Relaxed surfaces of Sc3AlO (Pm-3m)

Miller indices refer to the conventional cell with roughly a = 4.5 Å. A slab's termination, or an adsorbate's site, needn't be the most stable one. Unless it was free, the lattice is the bulk crystal's, which may come from another functional.

A (100) slab (4 Al, 4 O and 12 Sc atoms), relaxed in r2SCAN with the first 10 atoms held:
20
Lattice="4.3709 0 0 0 4.3709 0 0 0 30.1983" pbc="T T F"
Sc 2.185 0 11.821
Sc 0 2.185 11.821
O 2.185 2.185 11.821
Al 0 0 14.006
Sc 2.185 2.185 14.006
Sc 2.185 0 16.192
Sc 0 2.185 16.192
O 2.185 2.185 16.192
Al 0 0 18.377
Sc 2.185 2.185 18.377
O 2.185 2.185 7.383
Sc 2.185 0 7.46
Sc 0 2.185 7.46
Al 0 0 9.579
Sc 2.185 2.185 9.638
Sc 2.185 0 20.601
Sc 0 2.185 20.601
O 2.185 2.185 20.577
Al 0 0 22.588
Sc 2.185 2.185 22.798

A (111) slab (12 Al, 12 O and 36 Sc atoms), relaxed in r2SCAN:
60
Lattice="6.1814 0 0 0 10.7066 0 0 0 30.0414" pbc="T T F"
O 0 10.701 7.759
Sc 1.552 0.904 8.595
Sc 4.63 0.904 8.595
Sc 3.091 3.541 8.619
Sc 1.512 6.256 8.627
Sc 4.669 6.256 8.627
Sc 0 8.911 8.611
Al 0 3.598 8.788
Al 3.091 8.892 8.813
O 3.091 1.791 9.964
O 0 7.134 9.996
Al 0 0.002 11.244
Sc 1.538 2.673 11.219
Sc 4.643 2.673 11.219
Sc 0 5.352 11.237
Al 3.091 5.352 11.156
Sc 1.546 8.037 11.229
Sc 4.636 8.037 11.229
Sc 3.091 10.7 11.209
O 0 3.568 12.503
O 3.091 8.924 12.507
Sc 0 1.783 13.762
Al 3.091 1.785 13.758
Sc 1.547 4.461 13.756
Sc 4.634 4.461 13.756
Al 0 7.138 13.767
Sc 3.091 7.134 13.755
Sc 1.544 9.816 13.763
Sc 4.637 9.816 13.763
O 0 0 15.027
O 3.091 5.353 15.014
Sc 1.543 0.892 16.285
Sc 4.638 0.892 16.285
Al 0 3.568 16.283
Sc 3.091 3.57 16.279
Sc 1.547 6.244 16.278
Sc 4.635 6.244 16.278
Sc 0 8.926 16.287
Al 3.091 8.922 16.274
O 3.091 1.785 17.538
O 0 7.136 17.534
Sc 3.091 0.001 18.805
Sc 1.552 2.681 18.822
Sc 4.629 2.681 18.822
Sc 0 5.36 18.832
Al 3.091 5.351 18.797
Sc 1.545 8.023 18.813
Sc 4.636 8.023 18.813
Al 0 0.001 18.885
O 3.091 8.926 20.046
O 0 3.562 20.077
Al 0 7.167 21.229
Al 3.091 1.755 21.253
Sc 0 1.813 21.422
Sc 1.539 4.45 21.446
Sc 4.642 4.45 21.446
Sc 3.091 7.149 21.431
Sc 1.578 9.804 21.415
Sc 4.603 9.804 21.415
O 3.091 5.359 22.282

A (110) slab (5 Al, 5 O and 15 Sc atoms), relaxed in r2SCAN:
25
Lattice="4.3709 0 0 0 6.1814 0 0 0 30.3536" pbc="T T F"
Sc 2.185 1.757 7.688
O 2.185 0.077 8.958
Sc 0 6.115 8.952
Al 0 2.97 9.101
Sc 2.185 4.513 10.35
Sc 2.185 1.457 10.662
Sc 0 3.105 12.117
O 2.185 3.105 12.079
Al 0 6.155 12.061
Sc 2.185 4.677 13.592
Sc 2.185 1.593 13.679
Sc 0 0.015 15.177
Al 0 3.113 15.177
O 2.185 6.178 15.177
Sc 2.185 1.593 16.675
Sc 2.185 4.677 16.762
Sc 0 3.105 18.237
O 2.185 3.105 18.274
Al 0 6.155 18.292
Sc 2.185 1.457 19.692
Sc 2.185 4.513 20.004
Al 0 2.97 21.253
O 2.185 0.077 21.395
Sc 0 6.115 21.402
Sc 2.185 1.757 22.665

A (211) slab (6 Al, 6 O and 18 Sc atoms), relaxed in r2SCAN with the first 10 atoms held:
30
Lattice="6.1814 0 0 0 7.5707 0 0 0 24.7144" pbc="T T F"
Sc 1.545 2.524 11.019
Sc 4.636 2.524 11.019
O 0 1.262 11.911
Al 0 5.047 11.911
Sc 3.091 5.047 11.911
Sc 1.545 0 12.803
Sc 4.636 0 12.803
Sc 0 2.524 13.695
Al 3.091 2.524 13.695
O 3.091 6.309 13.695
Sc 1.53 0.067 7.527
Sc 4.652 0.067 7.527
Sc 3.091 2.601 8.263
O 0 6.319 8.345
Al 0 2.467 8.377
Sc 1.512 5.055 9.226
Sc 4.67 5.055 9.226
Al 3.091 0.021 10.061
O 3.091 3.788 10.109
Sc 0 7.549 10.17
Sc 1.55 5.033 14.592
Sc 4.632 5.033 14.592
Al 0 7.565 15.379
O 0 3.783 15.502
Sc 3.091 7.511 15.616
Sc 1.529 2.522 16.519
Sc 4.653 2.522 16.519
O 3.091 1.386 16.969
Al 3.091 4.933 17.064
Sc 0 5.14 17.243
